Relaxed point defects in RuCa39O40 (P4/m)

Each is one defect in a periodic cell, named by the atoms that it adds and removes. Nearby atoms may have rearranged, and its site needn't be the most stable one. Unless it was free, the lattice is the bulk crystal's, which may come from another functional.

One O vacancy (Ca39O39Ru, charge +2, atomic moments summing to 2.1 μB), loosely relaxed in r2SCAN:
79
Lattice="0 0 9.5561 10.6841 0 0 0 10.6841 0" pbc="T T T"
O 5.341 0.002 0.003
O 8.892 0.897 0.047
Ca 3.177 1.073 -0.001
O 0.973 1.948 0.03
O 4.259 3.192 0
Ca 9.634 3.192 -0.001
O 7.491 4.253 -0.001
O 0 5.343 0.005
O 3.191 6.434 0
Ca 1.049 7.494 0.001
O 6.425 7.494 -0.001
O 9.709 8.739 0.032
Ca 7.505 9.614 0
O 1.791 9.789 0.046
Ru 0 0.001 0.157
Ca 5.342 0.002 2.39
O 3.181 1.051 2.38
Ca 8.477 1.111 2.397
O 6.43 2.129 2.359
Ca 1.104 2.2 2.368
Ca 4.278 3.211 2.398
O 9.623 3.179 2.381
O 2.129 4.26 2.364
Ca 7.479 4.286 2.393
O 5.342 5.343 2.384
Ca 10.683 5.344 2.394
Ca 3.205 6.401 2.393
O 8.553 6.428 2.365
O 1.06 7.507 2.382
Ca 6.404 7.477 2.398
Ca 9.58 8.487 2.37
O 4.253 8.559 2.359
Ca 2.205 9.575 2.397
O 7.503 9.635 2.38
O 8.571 1.059 4.73
O 1.056 2.114 4.724
O 9.625 8.574 4.726
O 2.114 9.627 4.73
Ca 0 0.001 4.826
O 5.341 0.002 4.772
Ca 3.206 1.073 4.777
Ca 6.407 2.138 4.798
O 4.276 3.2 4.773
Ca 9.618 3.212 4.776
Ca 2.135 4.273 4.793
O 7.481 4.274 4.773
O 0 5.343 4.773
Ca 5.341 5.344 4.786
O 3.2 6.414 4.774
Ca 8.55 6.413 4.794
Ca 1.063 7.476 4.777
O 6.409 7.487 4.773
Ca 4.278 8.548 4.799
Ca 7.476 9.616 4.777
O -0.001 0.002 7.003
Ca 5.342 0.001 7.163
O 3.192 1.058 7.179
Ca 8.586 1.052 7.155
Ca 1.047 2.094 7.18
O 6.439 2.122 7.193
Ca 4.259 3.206 7.154
O 9.619 3.19 7.178
O 2.124 4.253 7.181
Ca 7.485 4.266 7.158
O 5.342 5.343 7.177
Ca 10.683 5.344 7.163
Ca 3.2 6.42 7.159
O 8.558 6.435 7.182
O 1.065 7.497 7.179
Ca 6.422 7.482 7.154
O 4.243 8.566 7.194
Ca 9.637 8.593 7.181
Ca 2.097 9.636 7.155
O 7.492 9.628 7.179
Ca 6.348 2.166 9.543
Ca 2.147 4.305 9.54
Ca 8.538 6.382 9.541
Ca 4.336 8.521 9.545
Ca 5.341 5.344 9.552

One O vacancy (Ca39O39Ru, charge +1, atomic moments summing to 1.3 μB), loosely relaxed in r2SCAN:
79
Lattice="0 0 9.5561 10.6841 0 0 0 10.6841 0" pbc="T T T"
O 5.342 0.001 0
O 8.732 0.976 0.029
Ca 3.172 1.059 0.004
O 0.976 1.955 0.028
Ca 9.625 3.174 0.003
O -0.001 5.343 0.001
O 3.193 6.42 -0.001
Ca 1.058 7.513 0.004
O 9.707 8.731 0.029
Ca 7.511 9.628 0.003
O 1.952 9.71 0.029
Ru 0 0.001 0.191
Ca 5.342 0.002 2.388
O 3.195 1.062 2.386
Ca 8.517 1.09 2.363
O 6.43 2.131 2.366
Ca 1.088 2.168 2.362
Ca 4.28 3.204 2.392
O 9.623 3.197 2.386
O 2.128 4.255 2.365
Ca 7.481 4.283 2.392
Ca -0.001 5.343 2.389
O 5.341 5.343 2.384
Ca 3.202 6.405 2.392
O 8.555 6.433 2.365
O 1.06 7.489 2.387
Ca 6.403 7.482 2.392
Ca 9.595 8.52 2.363
O 4.253 8.557 2.366
Ca 2.166 9.597 2.363
O 7.488 9.624 2.386
O 8.565 1.061 4.734
O 1.059 2.121 4.733
O 9.623 8.566 4.734
O 2.119 9.626 4.734
Ca 0 0.001 4.813
O 5.341 0.002 4.773
Ca 3.201 1.068 4.777
Ca 6.418 2.134 4.79
O 4.276 3.202 4.775
Ca 9.617 3.203 4.776
Ca 2.132 4.267 4.789
O 7.483 4.278 4.775
O 0 5.344 4.774
Ca 5.341 5.344 4.783
O 3.2 6.409 4.775
Ca 8.551 6.42 4.79
Ca 1.066 7.484 4.777
O 6.407 7.485 4.774
Ca 4.265 8.552 4.791
Ca 7.482 9.62 4.777
O -0.001 0.001 7.002
Ca 5.342 0.002 7.163
Ca 8.599 1.046 7.189
O 3.195 1.064 7.176
Ca 1.043 2.085 7.188
O 6.431 2.127 7.182
Ca 4.264 3.202 7.161
O 9.622 3.197 7.175
O 2.125 4.253 7.181
Ca 7.484 4.266 7.161
Ca -0.001 5.344 7.164
O 5.342 5.344 7.172
Ca 3.199 6.421 7.161
O 8.558 6.434 7.182
O 1.062 7.49 7.176
Ca 6.419 7.486 7.16
O 4.251 8.561 7.183
Ca 9.64 8.602 7.189
Ca 2.084 9.642 7.189
O 7.489 9.623 7.176
Ca 6.39 2.144 9.546
Ca 2.142 4.294 9.544
Ca 8.54 6.392 9.546
Ca 4.293 8.542 9.546
O 4.265 3.194 9.555
O 7.49 4.266 9.555
Ca 5.341 5.344 9.551
O 6.419 7.493 9.555

One Ca vacancy (Ca38O40Ru, charge -2), loosely relaxed in r2SCAN:
79
Lattice="0 0 9.5561 10.6841 0 0 0 10.6841 0" pbc="T T T"
O 1.04 2.08 -0.001
O 4.262 3.199 -0.001
O 7.484 4.258 0
O 0.001 5.34 0
O 0.002 10.68 2.185
Ca 8.63 1.025 2.42
O 3.197 1.059 2.385
Ca 1.03 2.05 2.42
O 6.398 2.133 2.361
Ca 4.251 3.195 2.391
O 9.622 3.191 2.384
Ca 7.488 4.247 2.392
O 2.137 4.286 2.361
Ca 0.001 5.338 2.4
O 5.343 5.339 2.381
Ca 3.199 6.431 2.391
O 8.55 6.393 2.361
O 1.064 7.486 2.383
Ca 6.435 7.483 2.391
O 4.289 8.546 2.362
Ca 9.657 8.627 2.418
O 7.491 9.617 2.384
Ca 2.057 9.651 2.418
Ca 5.344 10.681 2.398
Ca 3.111 1.036 4.777
O 8.41 1.133 4.777
Ca 6.385 2.128 4.776
O 1.136 2.267 4.777
Ca 9.647 3.105 4.775
O 4.267 3.217 4.777
Ca 2.131 4.294 4.775
O 7.466 4.264 4.778
O 0.002 5.34 4.778
Ca 5.343 5.339 4.776
O 3.221 6.414 4.777
Ca 8.555 6.383 4.775
O 6.419 7.461 4.776
Ca 1.039 7.573 4.774
O 9.55 8.411 4.776
Ca 4.301 8.55 4.776
O 2.277 9.546 4.776
Ca 7.576 9.643 4.775
O 5.343 10.681 4.777
Ca 8.63 1.027 7.135
Ca 1.03 2.052 7.135
Ca 9.657 8.628 7.133
Ca 2.056 9.653 7.133
O 3.196 1.06 7.168
O 6.397 2.133 7.19
Ca 4.251 3.195 7.164
O 9.623 3.192 7.167
Ca 7.488 4.247 7.164
O 2.137 4.286 7.19
Ca 0.001 5.339 7.156
O 5.343 5.339 7.172
Ca 3.199 6.432 7.162
O 8.55 6.394 7.189
O 1.064 7.486 7.167
Ca 6.435 7.484 7.162
O 4.289 8.545 7.19
O 7.491 9.618 7.167
Ca 5.343 10.681 7.155
O 0.001 10.682 7.368
Ca 3.129 1.043 9.555
O 8.602 1.036 9.555
Ca 6.414 2.114 9.554
Ca 9.64 3.125 9.553
Ca 2.118 4.268 9.554
Ca 5.344 5.339 9.554
O 3.203 6.419 9.555
Ca 8.568 6.41 9.553
O 6.424 7.48 9.555
Ca 1.047 7.554 9.553
Ca 4.272 8.564 9.554
O 9.646 8.598 9.554
O 2.084 9.643 9.554
Ca 7.557 9.635 9.553
Ru 0.001 10.682 9.555
O 5.343 10.681 9.555

One Ca vacancy (Ca38O40Ru, charge -1, atomic moments summing to 1 μB), loosely relaxed in r2SCAN:
79
Lattice="0 0 9.5561 10.6841 0 0 0 10.6841 0" pbc="T T T"
O 1.026 2.049 -0.001
O 4.27 3.193 0.002
O 7.489 4.251 0.002
O 0.002 5.339 0.001
O 3.196 6.427 0.001
O 6.418 7.486 0.001
O 5.343 10.681 0.001
O 0.001 10.681 2.056
O 3.195 1.06 2.379
Ca 1.04 2.075 2.431
O 6.419 2.124 2.35
Ca 4.257 3.197 2.397
O 9.621 3.187 2.379
O 2.136 4.274 2.356
Ca 7.488 4.252 2.397
Ca 0.001 5.339 2.403
O 5.344 5.339 2.376
Ca 3.2 6.426 2.396
O 8.55 6.404 2.356
O 1.066 7.49 2.379
Ca 6.428 7.481 2.396
O 4.267 8.555 2.351
Ca 9.647 8.602 2.43
O 7.493 9.617 2.378
Ca 5.344 10.681 2.403
Ca 8.61 1.033 2.451
Ca 2.076 9.645 2.451
Ca 3.121 1.043 4.774
O 8.419 1.131 4.777
Ca 6.384 2.13 4.773
O 1.136 2.266 4.777
Ca 9.649 3.121 4.774
O 4.271 3.213 4.779
Ca 2.136 4.3 4.774
O 7.467 4.261 4.78
O 0.002 5.34 4.779
Ca 5.343 5.34 4.773
O 3.218 6.417 4.779
Ca 8.551 6.377 4.774
O 6.417 7.465 4.779
Ca 1.037 7.56 4.774
O 9.549 8.412 4.777
Ca 4.303 8.547 4.774
O 2.269 9.548 4.777
Ca 7.565 9.638 4.774
O 5.343 10.681 4.779
Ca 8.61 1.034 7.103
Ca 1.04 2.076 7.124
Ca 9.648 8.603 7.124
Ca 2.076 9.645 7.103
O 3.195 1.06 7.17
O 6.419 2.124 7.197
Ca 4.257 3.197 7.163
O 9.621 3.187 7.169
O 2.136 4.275 7.192
Ca 7.488 4.253 7.164
Ca 0.001 5.339 7.156
O 5.343 5.339 7.17
Ca 3.2 6.426 7.163
O 8.55 6.404 7.192
O 1.066 7.49 7.17
Ca 6.428 7.481 7.163
O 4.267 8.555 7.198
O 7.493 9.617 7.17
Ca 5.344 10.681 7.156
O 0.001 10.682 7.497
O 8.726 0.977 9.555
Ca 3.145 1.056 9.552
Ca 6.408 2.119 9.551
Ca 9.645 3.149 9.552
Ca 2.123 4.272 9.552
Ca 5.343 5.34 9.551
Ca 8.564 6.405 9.551
Ca 1.041 7.53 9.552
Ca 4.279 8.558 9.552
O 9.659 8.63 9.555
Ca 7.541 9.624 9.552
O 1.961 9.702 9.555
Ru 0.001 10.682 9.554

One Ru vacancy (Ca39O40, charge -2), relaxed in r2SCAN:
79
Lattice="0 0 9.5561 10.6841 0 0 0 10.6841 0" pbc="T T T"
Ca 9.646 3.108 0
Ca 8.603 1.038 2.315
Ca 1.036 2.082 2.316
Ca 9.647 8.606 2.315
Ca 2.081 9.648 2.316
Ca 5.341 0.002 2.372
O 3.202 1.071 2.387
O 6.386 2.142 2.402
Ca 4.251 3.205 2.381
O 9.613 3.204 2.389
O 2.141 4.299 2.403
Ca 7.48 4.252 2.381
Ca 0 5.343 2.37
O 5.341 5.343 2.391
Ca 3.203 6.435 2.381
O 8.543 6.387 2.402
O 1.07 7.483 2.386
Ca 6.433 7.481 2.381
O 4.298 8.545 2.401
O 7.481 9.615 2.388
O 0 0.002 2.521
Ca -0.001 0.001 4.774
O 5.342 0 4.775
Ca 3.183 1.06 4.776
O 8.526 1.081 4.774
Ca 6.418 2.123 4.777
O 1.079 2.158 4.774
O 4.268 3.209 4.775
Ca 9.625 3.184 4.778
Ca 2.122 4.266 4.777
O 7.477 4.269 4.775
O 0 5.343 4.774
Ca 5.342 5.343 4.777
O 3.207 6.416 4.775
Ca 8.561 6.419 4.776
Ca 1.059 7.502 4.775
O 6.416 7.478 4.775
O 9.605 8.527 4.774
Ca 4.265 8.562 4.775
O 2.157 9.606 4.775
Ca 7.502 9.626 4.776
O 0 0 7.026
O 8.543 6.388 7.15
O 4.298 8.544 7.149
Ca 5.342 0.001 7.179
Ca 8.604 1.037 7.232
O 3.203 1.071 7.163
Ca 1.036 2.08 7.232
O 6.386 2.141 7.15
Ca 4.25 3.204 7.169
O 9.613 3.203 7.166
O 2.14 4.298 7.151
Ca 7.48 4.251 7.169
Ca 0 5.343 7.177
O 5.342 5.342 7.162
Ca 3.204 6.434 7.169
O 1.071 7.482 7.163
Ca 6.433 7.48 7.169
Ca 9.648 8.605 7.232
Ca 2.08 9.648 7.233
O 7.481 9.614 7.164
O 5.342 0 9.553
Ca 3.107 1.038 9.553
O 8.377 1.152 9.552
Ca 6.355 2.14 9.554
O 1.15 2.305 9.552
O 4.254 3.228 9.553
Ca 2.138 4.328 9.555
O 7.457 4.255 9.553
O 0 5.343 9.552
Ca 5.342 5.343 9.554
O 3.227 6.43 9.553
Ca 8.545 6.357 9.554
O 6.43 7.458 9.553
Ca 1.038 7.578 9.552
O 9.533 8.381 9.552
Ca 4.328 8.545 9.553
O 2.307 9.534 9.553
Ca 7.577 9.648 9.554

One interstitial O atom (Ca39O41Ru, charge -2), loosely relaxed in r2SCAN:
81
Lattice="0 0 9.5561 10.6841 0 0 0 10.6841 0" pbc="T T T"
Ca 3.144 0.969 0.022
O 4.259 3.184 0.005
Ca 5.361 5.313 0.001
O 3.265 6.338 0.005
Ca 8.583 6.404 0.011
Ca 1.098 7.553 0.004
Ca 4.43 8.472 0.006
O 9.616 8.53 0.012
O 5.392 10.67 0.004
O 1.245 0.302 0.972
Ca 8.615 1.037 2.361
Ca 1.035 2.033 2.371
O 6.428 2.141 2.375
Ca 4.264 3.184 2.391
O 9.606 3.212 2.38
O 2.144 4.261 2.386
Ca 7.484 4.26 2.387
Ca 0.018 5.326 2.374
O 5.354 5.335 2.391
Ca 3.219 6.415 2.377
O 8.567 6.39 2.401
O 1.083 7.456 2.401
Ca 6.455 7.465 2.396
O 4.335 8.514 2.413
Ca 9.656 8.603 2.382
Ca 2.118 9.596 2.366
O 7.479 9.599 2.378
Ca 5.364 10.673 2.387
O 3.334 1.081 2.485
O 10.484 10.604 2.831
Ca 3.207 1.05 4.784
O 8.482 1.11 4.798
O 1.081 2.146 4.792
Ca 6.389 2.134 4.761
O 4.267 3.223 4.791
Ca 9.618 3.194 4.757
Ca 2.129 4.267 4.767
O 7.467 4.276 4.77
O 0.007 5.34 4.767
Ca 5.34 5.343 4.777
O 3.212 6.408 4.774
Ca 8.569 6.41 4.782
Ca 1.068 7.494 4.788
O 6.435 7.468 4.772
Ca 4.28 8.552 4.779
O 2.156 9.602 4.837
Ca 7.516 9.623 4.773
O 5.366 10.673 4.792
O 9.604 8.494 4.861
Ca 10.673 10.67 4.92
Ca 8.485 1.108 7.145
O 9.571 3.263 7.111
O 2.147 4.313 7.142
O 4.349 8.521 7.125
O 10.532 0.064 7.191
O 3.191 1.065 7.173
Ca 1.028 2.15 7.163
O 6.355 2.16 7.154
Ca 4.241 3.198 7.179
Ca 7.464 4.281 7.157
O 5.339 5.346 7.165
Ca 0.008 5.35 7.166
Ca 3.211 6.442 7.18
O 8.556 6.401 7.174
O 1.059 7.483 7.161
Ca 6.448 7.472 7.154
Ca 9.62 8.577 7.239
O 7.467 9.611 7.165
Ca 5.33 10.67 7.179
Ca 2.137 9.616 7.261
Ru 10.63 0.539 9.316
O 8.458 1.112 9.43
O 0.992 2.379 9.404
O 2.485 9.275 9.422
Ca 9.582 3.21 9.527
Ca 2.134 4.299 9.55
Ca 6.372 2.122 9.551
O 7.458 4.268 9.552
O 0.007 5.376 9.55
O 6.504 7.433 9.551
Ca 7.573 9.64 9.551

One interstitial O atom (Ca39O41Ru, charge -1, atomic moments summing to 0.9 μB), loosely relaxed in r2SCAN:
81
Lattice="0 0 9.5561 10.6841 0 0 0 10.6841 0" pbc="T T T"
O 5.393 0.008 0.009
Ca 3.059 0.895 0.018
Ca 6.354 2.144 0.005
O 4.242 3.181 0.001
Ca 2.122 4.27 0.009
Ca 5.36 5.312 0.002
O 3.251 6.346 0.008
Ca 8.616 6.433 0.01
Ca 1.149 7.655 0.008
Ca 4.487 8.449 0.005
O 0.994 10.419 0.902
Ca 0.992 1.958 2.339
Ca 5.359 0.002 2.384
O 3.239 1.049 2.422
O 6.384 2.167 2.39
Ca 4.231 3.184 2.374
O 9.604 3.226 2.377
O 2.127 4.251 2.38
Ca 7.487 4.293 2.388
O 5.359 5.342 2.389
Ca 0.028 5.358 2.374
Ca 3.225 6.39 2.377
O 8.596 6.438 2.381
O 1.11 7.49 2.402
Ca 6.485 7.482 2.394
O 4.345 8.517 2.408
Ca 9.72 8.712 2.36
O 7.487 9.634 2.382
Ca 8.503 1.112 2.452
Ca 2.233 9.564 2.453
O 10.424 0.117 2.851
O 5.349 0.009 4.783
Ca 3.198 1.077 4.783
O 8.462 1.129 4.843
O 1.078 2.154 4.812
Ca 6.373 2.162 4.781
O 4.261 3.218 4.781
Ca 9.625 3.217 4.767
Ca 2.128 4.261 4.761
O 7.479 4.295 4.773
O 0.014 5.348 4.775
Ca 5.344 5.344 4.776
O 3.217 6.406 4.776
Ca 8.59 6.433 4.762
Ca 1.077 7.479 4.78
O 6.456 7.473 4.765
Ca 4.326 8.531 4.777
O 9.629 8.542 4.825
O 2.172 9.604 4.802
Ca 7.504 9.632 4.774
Ca -0.001 0.015 4.941
Ca 8.459 1.137 7.137
Ca 6.463 7.477 7.149
O 4.372 8.503 7.093
O 3.18 1.062 7.168
Ca 1.046 2.156 7.181
O 6.362 2.165 7.174
Ca 4.235 3.198 7.186
O 9.599 3.244 7.151
O 2.131 4.286 7.169
Ca 7.483 4.298 7.16
O 5.352 5.342 7.167
Ca 0.019 5.372 7.18
Ca 3.221 6.414 7.184
O 8.58 6.424 7.172
O 1.074 7.499 7.159
Ca 9.626 8.578 7.195
Ca 2.222 9.571 7.154
O 7.478 9.636 7.159
Ca 5.329 10.671 7.183
O 10.58 0.072 7.257
Ru 10.417 0.235 9.334
O 2.614 9.348 9.293
O 8.486 1.127 9.492
O 0.946 2.163 9.488
Ca 9.59 3.226 9.548
O 6.55 7.431 9.547
O 9.646 8.713 9.52
O 7.485 4.297 9.554
O 0.024 5.382 9.554
Ca 7.53 9.653 9.551

One interstitial O atom (Ca39O41Ru, charge -3, atomic moments summing to 1 μB), loosely relaxed in r2SCAN:
81
Lattice="0 0 9.5561 10.6841 0 0 0 10.6841 0" pbc="T T T"
Ca 3.139 0.994 0.013
Ca 6.333 2.131 0.007
O 4.253 3.221 0.008
Ca 5.358 5.322 0.002
O 3.268 6.343 0.006
Ca 8.575 6.379 0.006
Ca 1.083 7.528 0.001
Ca 4.412 8.486 0.002
O 5.375 10.656 0.006
O 1.376 0.449 1.11
Ca 8.592 1.033 2.33
Ca 2.103 9.609 2.346
Ca 1.018 2.077 2.382
O 6.411 2.159 2.397
Ca 4.258 3.193 2.4
O 9.591 3.218 2.387
O 2.143 4.29 2.393
Ca 7.48 4.252 2.381
Ca 0.006 5.321 2.372
O 5.351 5.346 2.395
Ca 3.212 6.427 2.379
O 8.554 6.375 2.402
O 1.07 7.442 2.402
Ca 6.451 7.466 2.396
O 4.337 8.511 2.414
Ca 9.638 8.58 2.363
O 7.463 9.58 2.38
Ca 5.366 10.676 2.391
O 3.405 1.105 2.537
O 10.405 10.568 2.795
Ca 3.21 1.053 4.787
O 8.475 1.113 4.818
Ca 6.392 2.13 4.771
O 1.077 2.152 4.775
O 4.269 3.244 4.799
Ca 9.604 3.181 4.766
Ca 2.127 4.273 4.772
O 7.46 4.277 4.773
O 0.001 5.332 4.77
Ca 5.338 5.35 4.781
O 3.212 6.419 4.775
Ca 8.566 6.401 4.783
Ca 1.064 7.497 4.788
O 6.434 7.467 4.777
O 9.599 8.47 4.848
Ca 4.277 8.564 4.78
O 2.155 9.601 4.823
Ca 7.528 9.63 4.772
O 5.379 10.664 4.803
Ca 10.667 10.666 4.872
O 10.551 0.019 7.1
O 3.238 1.075 7.145
Ca 1.043 2.127 7.141
O 9.565 3.253 7.111
O 2.154 4.336 7.128
O 4.355 8.523 7.127
Ca 8.517 1.089 7.202
O 6.355 2.164 7.157
Ca 4.236 3.206 7.179
Ca 7.465 4.267 7.167
Ca 0.003 5.329 7.174
O 5.343 5.353 7.166
O 8.55 6.386 7.169
Ca 3.208 6.458 7.182
O 1.055 7.466 7.155
Ca 6.45 7.475 7.16
Ca 9.627 8.568 7.228
O 7.477 9.603 7.168
Ca 5.34 10.673 7.186
Ca 2.099 9.655 7.279
Ru 0.169 0.488 9.22
O 1.042 2.415 9.344
O 2.444 9.241 9.434
O 8.331 1.134 9.514
Ca 9.596 3.126 9.526
Ca 2.134 4.305 9.543
O 7.452 4.269 9.551
O 10.682 5.359 9.554
O 6.494 7.431 9.554
O 9.61 8.473 9.551
Ca 7.586 9.652 9.555

One interstitial Ca atom (Ca40O40Ru, charge +2), loosely relaxed in r2SCAN:
81
Lattice="0 0 9.5561 10.6841 0 0 0 10.6841 0" pbc="T T T"
O 1.174 2.338 0.017
O 4.344 3.232 0.005
Ca 9.694 3.248 0.015
O 7.532 4.249 0.004
Ca 2.2 4.356 0.02
Ca 5.379 5.342 0.002
O 0.021 5.393 0.013
O 3.248 6.433 0.02
Ca 8.55 6.361 0.002
Ca 1.136 7.495 0.015
Ca 4.327 8.507 0.02
O 2.321 9.529 0.018
Ca 1.019 0.35 0.779
O 3.099 1.039 2.323
O 7.499 9.622 2.338
Ca 5.363 0.004 2.396
Ca 8.581 1.062 2.436
O 6.432 2.126 2.366
Ca 4.297 3.223 2.399
O 9.647 3.204 2.397
O 2.176 4.328 2.434
Ca 7.506 4.268 2.392
O 5.371 5.328 2.39
Ca 0.021 5.391 2.401
Ca 3.257 6.402 2.416
O 8.585 6.427 2.372
O 1.093 7.507 2.399
Ca 6.444 7.456 2.403
O 4.34 8.535 2.429
Ca 9.642 8.573 2.435
O 10.68 0.001 2.611
Ca 1.102 2.348 2.592
Ca 2.286 9.478 2.59
Ca 6.393 2.152 4.749
Ca 7.462 9.603 4.742
Ca 0.015 0.006 4.837
O 5.333 0.013 4.755
Ca 3.211 1.074 4.81
O 8.544 1.071 4.769
O 4.272 3.197 4.768
Ca 9.617 3.227 4.813
Ca 2.17 4.323 4.833
O 7.492 4.262 4.776
O 0.013 5.342 4.791
Ca 5.361 5.338 4.777
O 3.223 6.431 4.799
Ca 8.551 6.378 4.754
Ca 1.079 7.462 4.815
O 6.438 7.459 4.771
Ca 4.326 8.525 4.826
O 9.618 8.541 4.77
O 1.081 2.157 4.866
O 2.157 9.608 4.865
Ca 8.406 1.108 7.036
Ca 9.522 8.422 7.036
Ca 6.402 7.444 7.146
O 7.408 9.585 7.097
Ca 5.333 10.673 7.131
O 3.196 1.074 7.187
O 6.386 2.144 7.165
Ca 1.105 2.2 7.225
Ca 4.293 3.239 7.152
O 9.613 3.167 7.195
O 2.157 4.305 7.189
Ca 7.483 4.275 7.164
Ca 0.016 5.34 7.183
O 5.348 5.337 7.167
Ca 3.226 6.423 7.184
O 8.547 6.374 7.17
O 1.04 7.504 7.194
O 4.293 8.542 7.188
Ca 2.191 9.589 7.226
O 10.638 10.669 7.231
Ru 9.843 10.4 8.941
O 8.578 1.027 9.522
Ca 3.436 1.16 9.493
O 9.605 8.594 9.523
Ca 7.312 9.54 9.522
O 5.384 0.027 9.551
Ca 6.439 2.176 9.553
O 6.448 7.439 9.554

One interstitial Ca atom (Ca40O40Ru, charge +1, atomic moments summing to 0.9 μB), loosely relaxed in r2SCAN:
81
Lattice="0 0 9.5561 10.6841 0 0 0 10.6841 0" pbc="T T T"
O 1.2 2.352 0.028
O 4.344 3.236 0.007
O 7.52 4.249 0.007
Ca 2.199 4.361 0.018
Ca 5.38 5.34 0.004
O 0.031 5.371 0.015
Ca 8.552 6.346 0.006
O 3.25 6.436 0.023
O 6.436 7.436 0.001
Ca 1.112 7.505 0.02
O 9.59 8.416 0.025
Ca 4.329 8.512 0.018
O 2.338 9.543 0.036
Ca 0.955 0.348 0.719
O 3.133 1.054 2.345
O 7.497 9.619 2.346
Ca 5.37 0.009 2.398
Ca 8.594 1.053 2.393
O 6.435 2.127 2.373
Ca 4.306 3.221 2.401
O 9.654 3.202 2.393
O 2.185 4.332 2.438
Ca 7.509 4.259 2.394
O 5.372 5.33 2.393
Ca 0.023 5.383 2.397
Ca 3.256 6.413 2.417
O 8.578 6.406 2.391
O 1.105 7.504 2.41
Ca 6.449 7.456 2.403
O 4.34 8.54 2.433
Ca 9.647 8.568 2.412
O 0.027 0.011 2.617
Ca 1.116 2.335 2.575
Ca 2.275 9.507 2.573
Ca 7.471 9.614 4.747
Ca 0.008 0.015 4.85
O 5.332 0.014 4.757
Ca 3.214 1.08 4.815
O 8.54 1.08 4.752
Ca 6.408 2.143 4.759
O 4.277 3.204 4.773
Ca 9.622 3.223 4.806
Ca 2.168 4.322 4.834
O 7.491 4.261 4.776
O 0.017 5.35 4.789
Ca 5.364 5.339 4.779
O 3.227 6.431 4.802
Ca 8.553 6.381 4.758
Ca 1.081 7.473 4.811
O 6.432 7.462 4.771
Ca 4.318 8.535 4.829
O 9.617 8.537 4.765
O 1.094 2.172 4.854
O 2.164 9.615 4.862
Ca 9.527 8.436 7.05
Ca 8.46 1.097 7.082
O 7.384 9.575 7.084
Ca 5.335 10.68 7.137
O 10.614 0.064 7.17
O 3.195 1.079 7.194
O 6.383 2.146 7.154
Ca 1.077 2.182 7.23
Ca 4.289 3.235 7.157
O 9.618 3.21 7.176
O 2.16 4.312 7.186
Ca 7.484 4.268 7.166
Ca 0.015 5.343 7.187
O 5.345 5.338 7.167
Ca 3.221 6.434 7.187
O 8.539 6.372 7.16
Ca 6.402 7.448 7.15
O 1.048 7.506 7.19
O 4.28 8.55 7.188
Ca 2.146 9.614 7.235
Ru 9.832 10.289 8.981
O 8.543 1.104 9.468
Ca 3.428 1.161 9.513
Ca 6.458 2.163 9.546
Ca 7.332 9.545 9.521
O 5.38 0.023 9.554
Ca 9.687 3.213 9.555

One interstitial Ru atom (Ca39O40Ru2, charge +2, atomic moments summing to 1.9 μB), loosely relaxed in r2SCAN:
81
Lattice="0 0 9.5561 10.6841 0 0 0 10.6841 0" pbc="T T T"
Ru 0.012 0.001 0.023
O 8.688 1.015 0.047
Ca 6.387 2.163 0.022
O 7.51 4.253 0
Ca 8.557 6.358 0.027
O 9.699 8.664 0.046
Ca 7.551 9.631 0.014
O 0.067 0.021 2.02
Ca 1.202 2.305 2.173
Ca 2.332 9.565 2.17
O 3.332 1.113 2.283
O 4.339 8.549 2.347
Ca 5.4 0.023 2.35
Ca 8.577 1.08 2.411
O 6.469 2.144 2.373
Ca 4.333 3.237 2.362
O 9.69 3.191 2.378
O 2.185 4.324 2.352
Ca 7.515 4.271 2.39
Ca 0.026 5.371 2.385
O 5.384 5.356 2.37
Ca 3.244 6.416 2.375
O 8.587 6.421 2.376
O 1.11 7.532 2.378
Ca 6.443 7.47 2.371
Ca 9.641 8.547 2.412
O 7.538 9.626 2.391
Ru 0.798 0.272 3.772
Ca 3.329 1.121 4.746
Ca 7.339 9.559 4.74
O 8.403 1.109 4.834
O 1.103 2.033 4.758
Ca 6.401 2.167 4.778
O 4.272 3.237 4.76
Ca 9.616 3.17 4.761
Ca 2.158 4.302 4.762
O 7.488 4.259 4.774
O 0.018 5.31 4.767
Ca 5.346 5.352 4.766
O 3.183 6.439 4.763
Ca 8.536 6.357 4.778
Ca 1.034 7.486 4.761
O 6.372 7.472 4.769
O 9.522 8.4 4.831
Ca 4.262 8.545 4.758
O 2.087 9.72 4.762
O 5.328 10.671 4.759
Ca 9.945 10.42 5.491
O 3.224 1.072 7.127
O 2.133 4.258 7.149
Ca 3.211 6.432 7.143
O 4.27 8.572 7.146
O 7.579 9.638 7.129
Ca 5.359 0.006 7.155
Ca 1.084 2.109 7.182
O 6.395 2.153 7.206
Ca 4.281 3.23 7.156
O 9.634 3.172 7.155
Ca 7.477 4.28 7.163
Ca 0.013 5.309 7.15
O 5.349 5.361 7.158
O 8.549 6.374 7.207
O 1.065 7.501 7.152
Ca 6.422 7.471 7.153
Ca 2.131 9.642 7.185
Ca 8.449 1.163 7.324
Ca 9.594 8.39 7.325
O 10.676 10.677 7.524
Ca 3.23 1.08 9.496
O 1.036 2.017 9.492
O 4.276 3.231 9.534
Ca 2.184 4.352 9.503
O 0.029 5.347 9.547
Ca 5.371 5.355 9.542
O 3.226 6.45 9.534
Ca 1.081 7.514 9.549
O 6.461 7.496 9.533
Ca 4.364 8.537 9.502
O 2.041 9.691 9.491
O 5.386 10.679 9.522
Ca 9.649 3.182 9.553
